Relaxed structures: Fm-3m NbN(100) on P63mc CdSe(10-10)

10 cells of NbN(100) on 3 of CdSe(10-10), with [001] along [1-210]; the film is strained by −1.7% and −4.0% in the plane and +1.3% along its normal. The learned potential PET-MAD placed the film on the substrate, for up to three pairs of terminations. DFT then relaxed up to 6 Å on each side of the interface, with the rest of the substrate held and the rest of the film rigid, and the same atoms of each slab alone.

The interface (36 Cd, 60 N, 60 Nb and 36 Se atoms), relaxed in r2SCAN+rVV10:
192
Lattice="4.3285 0 0 0 21.146 0 0 0 48" pbc="T T F"
Se 2.163 4.154 6.879
Se 2.163 11.203 6.879
Se 2.163 18.252 6.879
Cd 2.167 6.535 7.716
Cd 2.167 13.584 7.716
Cd 2.167 20.633 7.716
Cd 0 3.524 8.227
Cd 0 10.572 8.227
Cd 0 17.621 8.227
Se 0.001 0.805 8.347
Se 0.001 7.853 8.347
Se 0.001 14.902 8.347
Se 4.328 4.354 10.781
Se 4.328 11.402 10.781
Se 4.328 18.451 10.781
Cd 0.001 7.003 10.866
Cd 0.001 14.052 10.866
Cd 0.001 21.1 10.866
Se 2.164 0.87 12.059
Cd 2.164 3.523 12.059
Se 2.164 7.919 12.059
Cd 2.164 10.571 12.059
Se 2.164 14.967 12.059
Cd 2.164 17.62 12.059
Cd 2.164 -0.002 14.558
Se 2.164 4.394 14.558
Cd 2.164 7.047 14.558
Se 2.164 11.443 14.558
Cd 2.164 14.096 14.558
Se 2.164 18.492 14.558
Se 0 0.87 15.807
Cd 0 3.523 15.807
Se 0 7.919 15.807
Cd 0 10.571 15.807
Se 0 14.967 15.807
Cd 0 17.62 15.807
Cd 0 -0.002 18.306
Se 0 4.394 18.306
Cd 0 7.047 18.306
Se 0 11.443 18.306
Cd 0 14.096 18.306
Se 0 18.492 18.306
Se 2.164 0.87 19.556
Cd 2.164 3.523 19.556
Se 2.164 7.919 19.556
Cd 2.164 10.571 19.556
Se 2.164 14.967 19.556
Cd 2.164 17.62 19.556
Cd 2.164 -0.002 22.055
Se 2.164 4.394 22.055
Cd 2.164 7.047 22.055
Se 2.164 11.443 22.055
Cd 2.164 14.096 22.055
Se 2.164 18.492 22.055
Se 4.285 0.866 23.304
Cd 0 3.516 23.287
Se 0.015 7.91 23.293
Cd 4.324 10.569 23.286
Se 0.02 14.952 23.324
Cd 4.327 17.594 23.3
Cd 3.718 0.016 25.751
Se 4.253 4.365 25.808
Cd 0.272 7.018 25.764
Se 0.314 11.394 25.758
Cd 0.26 14.035 25.817
Se 0.04 18.562 25.8
Cd 2.07 3.367 26.917
Cd 2.233 17.591 26.938
Se 1.532 0.776 27.037
Se 2.448 14.998 27.015
Se 2.439 7.716 27.063
Cd 2.488 10.48 27.052
N 2.834 17.588 29.398
N 2.894 4.912 29.489
N 0.718 19.696 29.547
N 0.747 2.794 29.562
N 0.665 7.021 29.63
N 0.699 11.247 29.646
N 2.894 13.329 29.615
N 0.645 15.475 29.607
N 3 0.683 29.704
N 2.931 9.144 29.734
Nb 0.837 0.664 29.785
Nb 2.828 7.039 29.759
Nb 2.813 15.413 29.766
Nb 2.919 2.827 29.892
Nb 0.733 4.902 29.886
Nb 0.767 9.135 29.943
Nb 2.862 11.261 29.886
Nb 0.733 13.364 29.922
Nb 0.669 17.598 29.868
Nb 2.881 19.693 29.891
Nb 2.824 4.908 31.825
Nb 0.794 7.021 31.848
Nb 0.775 15.471 31.833
Nb 2.821 17.589 31.803
Nb 0.812 19.726 31.836
Nb 2.802 0.664 31.867
Nb 0.805 2.773 31.853
Nb 2.76 9.118 31.916
Nb 0.774 11.241 31.916
Nb 2.775 13.382 31.872
N 0.668 17.594 32.025
N 0.641 0.676 32.078
N 2.961 2.788 32.056
N 0.667 4.902 32.051
N 2.954 7.008 32.069
N 0.599 9.128 32.107
N 2.933 11.243 32.092
N 0.614 13.358 32.085
N 2.934 15.491 32.064
N 2.97 19.702 32.059
N 0.813 2.783 34.139
N 2.806 4.898 34.118
N 2.802 17.59 34.082
N 0.805 19.707 34.128
N 2.813 0.669 34.184
N 0.799 7.008 34.163
N 2.773 9.128 34.208
N 0.809 11.247 34.188
N 2.775 13.37 34.171
N 0.778 15.486 34.151
Nb 0.635 0.671 34.386
Nb 2.995 2.79 34.391
Nb 0.623 4.893 34.388
Nb 2.978 7.006 34.388
Nb 0.598 9.123 34.386
Nb 2.987 11.253 34.382
Nb 0.597 13.368 34.39
Nb 2.959 15.486 34.386
Nb 0.615 17.602 34.392
Nb 2.986 19.691 34.389
N 0.71 0.667 36.512
Nb 2.875 0.668 36.51
Nb 0.711 2.783 36.51
N 2.874 2.781 36.512
N 0.71 4.896 36.512
Nb 2.875 4.897 36.51
Nb 0.711 7.012 36.51
N 2.874 7.011 36.512
N 0.71 9.125 36.512
Nb 2.875 9.127 36.51
Nb 0.711 11.241 36.51
N 2.874 11.24 36.512
N 0.71 13.354 36.512
Nb 2.875 13.356 36.51
Nb 0.711 15.47 36.51
N 2.874 15.469 36.512
N 0.71 17.584 36.512
Nb 2.875 17.585 36.51
Nb 0.711 19.7 36.51
N 2.874 19.698 36.512
N 2.88 0.667 38.689
N 0.716 2.782 38.689
N 2.88 4.896 38.689
N 0.716 7.011 38.689
N 2.88 9.125 38.689
N 0.716 11.24 38.689
N 2.88 13.355 38.689
N 0.716 15.469 38.689
N 2.88 17.584 38.689
N 0.716 19.698 38.689
Nb 0.716 0.669 38.915
Nb 2.88 2.783 38.915
Nb 0.716 4.898 38.915
Nb 2.88 7.012 38.915
Nb 0.716 9.127 38.915
Nb 2.88 11.242 38.915
Nb 0.716 13.356 38.915
Nb 2.88 15.471 38.915
Nb 0.716 17.585 38.915
Nb 2.88 19.7 38.915
Nb 2.886 0.665 40.85
Nb 0.722 2.78 40.85
Nb 2.886 4.894 40.85
Nb 0.722 7.009 40.85
Nb 2.886 9.123 40.85
Nb 0.722 11.238 40.85
Nb 2.886 13.353 40.85
Nb 0.722 15.467 40.85
Nb 2.886 17.582 40.85
Nb 0.722 19.696 40.85
N 0.722 0.666 41.156
N 2.886 2.78 41.156
N 0.722 4.895 41.156
N 2.886 7.009 41.156
N 0.722 9.124 41.156
N 2.886 11.239 41.156
N 0.722 13.353 41.156
N 2.886 15.468 41.156
N 0.722 17.583 41.156
N 2.886 19.697 41.156

The strained slab of Fm-3m NbN(100) alone (60 N and 60 Nb atoms), relaxed in r2SCAN+rVV10:
120
Lattice="4.3285 0 0 0 21.146 0 0 0 25.6" pbc="T T F"
N 2.884 0.664 6.948
N 0.736 2.779 6.947
N 2.885 4.894 6.947
N 0.737 7.008 6.947
N 2.885 9.123 6.947
N 0.736 11.237 6.947
N 2.884 13.352 6.948
N 0.736 15.466 6.947
N 2.884 17.581 6.947
N 0.736 19.696 6.947
Nb 0.716 0.664 7.323
Nb 2.905 2.779 7.323
Nb 0.716 4.893 7.323
Nb 2.905 7.008 7.323
Nb 0.716 9.123 7.323
Nb 2.905 11.237 7.323
Nb 0.716 13.352 7.323
Nb 2.905 15.467 7.323
Nb 0.716 17.581 7.323
Nb 2.905 19.696 7.323
Nb 2.977 0.664 9.274
Nb 0.644 2.778 9.274
Nb 2.977 4.893 9.273
Nb 0.645 7.007 9.273
Nb 2.977 9.122 9.273
Nb 0.644 11.237 9.273
Nb 2.977 13.351 9.274
Nb 0.643 15.466 9.274
Nb 2.976 17.581 9.274
Nb 0.644 19.695 9.274
N 0.806 0.664 9.471
N 2.814 2.778 9.471
N 0.807 4.893 9.471
N 2.815 7.007 9.471
N 0.806 9.122 9.471
N 2.814 11.236 9.471
N 0.806 13.351 9.471
N 2.813 15.466 9.471
N 0.806 17.58 9.471
N 2.814 19.695 9.471
N 2.982 0.665 11.549
N 0.64 2.777 11.55
N 2.983 4.894 11.548
N 0.64 7.008 11.55
N 2.982 9.121 11.548
N 0.639 11.238 11.549
N 2.981 13.351 11.55
N 0.637 15.466 11.549
N 2.981 17.581 11.55
N 0.638 19.694 11.549
Nb 0.837 0.662 11.792
Nb 2.785 2.78 11.791
Nb 0.838 4.892 11.792
Nb 2.786 7.007 11.791
Nb 0.837 9.123 11.792
Nb 2.785 11.235 11.791
Nb 0.836 13.352 11.792
Nb 2.783 15.466 11.791
Nb 0.835 17.58 11.792
Nb 2.784 19.697 11.791
N 0.726 0.662 13.91
Nb 2.891 0.663 13.908
Nb 0.726 2.778 13.908
N 2.89 2.777 13.91
N 0.726 4.891 13.91
Nb 2.891 4.893 13.908
Nb 0.726 7.007 13.908
N 2.89 7.006 13.91
N 0.726 9.121 13.91
Nb 2.891 9.122 13.908
Nb 0.726 11.236 13.908
N 2.89 11.235 13.91
N 0.726 13.35 13.91
Nb 2.891 13.351 13.908
Nb 0.726 15.466 13.908
N 2.89 15.464 13.91
N 0.726 17.579 13.91
Nb 2.891 17.58 13.908
Nb 0.726 19.695 13.908
N 2.89 19.694 13.91
N 2.895 0.662 16.087
N 0.731 2.777 16.087
N 2.895 4.892 16.087
N 0.731 7.006 16.087
N 2.895 9.121 16.087
N 0.731 11.235 16.087
N 2.895 13.35 16.087
N 0.731 15.465 16.087
N 2.895 17.579 16.087
N 0.731 19.694 16.087
Nb 0.732 0.664 16.313
Nb 2.896 2.779 16.313
Nb 0.732 4.893 16.313
Nb 2.896 7.008 16.313
Nb 0.732 9.122 16.313
Nb 2.896 11.237 16.313
Nb 0.732 13.352 16.313
Nb 2.896 15.466 16.313
Nb 0.732 17.581 16.313
Nb 2.896 19.695 16.313
Nb 2.902 0.66 18.248
Nb 0.738 2.775 18.248
Nb 2.902 4.89 18.248
Nb 0.738 7.004 18.248
Nb 2.902 9.119 18.248
Nb 0.738 11.233 18.248
Nb 2.902 13.348 18.248
Nb 0.738 15.463 18.248
Nb 2.902 17.577 18.248
Nb 0.738 19.692 18.248
N 0.738 0.661 18.554
N 2.902 2.776 18.554
N 0.738 4.89 18.554
N 2.902 7.005 18.554
N 0.738 9.12 18.554
N 2.902 11.234 18.554
N 0.738 13.349 18.554
N 2.902 15.463 18.554
N 0.738 17.578 18.554
N 2.902 19.693 18.554
